Relaxed crystal structures

Li6Sr2Al (C2/m), relaxed in r2SCAN+rVV10:
{"group": "C2/m", "cell": {"a": 10.784, "b": 6.222, "c": 7.146, "beta": 101.7}, "sites": [["Li", "4i", 0.1124, 0, 0.6815], ["Li", "8j", 0.1278, 0.2519, 0.348], ["Sr", "4i", 0.3477, 0, 0.1241], ["Al", "2a", 0, 0, 0]]}

Sr2Pd6Sb (C2/m), relaxed in r2SCAN+rVV10:
{"group": "C2/m", "cell": {"a": 10.118, "b": 5.793, "c": 6.292, "beta": 104.73}, "sites": [["Sr", "4i", 0.3617, 0, 0.1713], ["Pd", "4i", 0.1181, 0, 0.677], ["Pd", "8j", 0.1419, 0.261, 0.3211], ["Sb", "2a", 0, 0, 0]]}

Sr2Pd6Sn (C2/m), relaxed in r2SCAN+rVV10:
{"group": "C2/m", "cell": {"a": 10.052, "b": 5.801, "c": 6.325, "beta": 104.62}, "sites": [["Sr", "4i", 0.3604, 0, 0.1704], ["Pd", "4i", 0.1171, 0, 0.6752], ["Pd", "8j", 0.1401, 0.2617, 0.3227], ["Sn", "2a", 0, 0, 0]]}

Tb2Pt6Al (C2/m), relaxed in r2SCAN+rVV10:
{"group": "C2/m", "cell": {"a": 9.564, "b": 5.56, "c": 6.201, "beta": 104.01}, "sites": [["Tb", "4i", 0.3542, 0, 0.1384], ["Pt", "4i", 0.121, 0, 0.6931], ["Pt", "8j", 0.1328, 0.2576, 0.309], ["Al", "2a", 0, 0, 0]]}

Y2Pd6Sn (P-3m1), relaxed in r2SCAN+rVV10:
{"group": "P-3m1", "cell": {"a": 5.681, "c": 5.953}, "sites": [["Y", "2d", "1/3", "2/3", 0.1781], ["Pd", "6i", 0.1759, 0.8241, 0.6792], ["Sn", "1a", 0, 0, 0]]}

Y2Pd6Al (C2/m), relaxed in r2SCAN+rVV10:
{"group": "C2/m", "cell": {"a": 9.663, "b": 5.643, "c": 5.981, "beta": 104.07}, "sites": [["Y", "4i", 0.3556, 0, 0.1591], ["Pd", "4i", 0.1264, 0, 0.698], ["Pd", "8j", 0.1295, 0.2598, 0.3129], ["Al", "2a", 0, 0, 0]]}

Sr2Pt6Al (C2/m), relaxed in r2SCAN+rVV10:
{"group": "C2/m", "cell": {"a": 9.683, "b": 5.623, "c": 6.386, "beta": 103.79}, "sites": [["Sr", "4i", 0.3553, 0, 0.1403], ["Pt", "4i", 0.1141, 0, 0.683], ["Pt", "8j", 0.1359, 0.255, 0.3167], ["Al", "2a", 0, 0, 0]]}

Li6Ba2Mg (C2/m), relaxed in r2SCAN:
{"group": "C2/m", "cell": {"a": 11.264, "b": 6.812, "c": 7.407, "beta": 98.47}, "sites": [["Li", "4i", 0.1141, 0, 0.6612], ["Li", "8j", 0.1234, 0.2708, 0.3595], ["Ba", "4i", 0.3421, 0, 0.1308], ["Mg", "2a", 0, 0, 0]]}
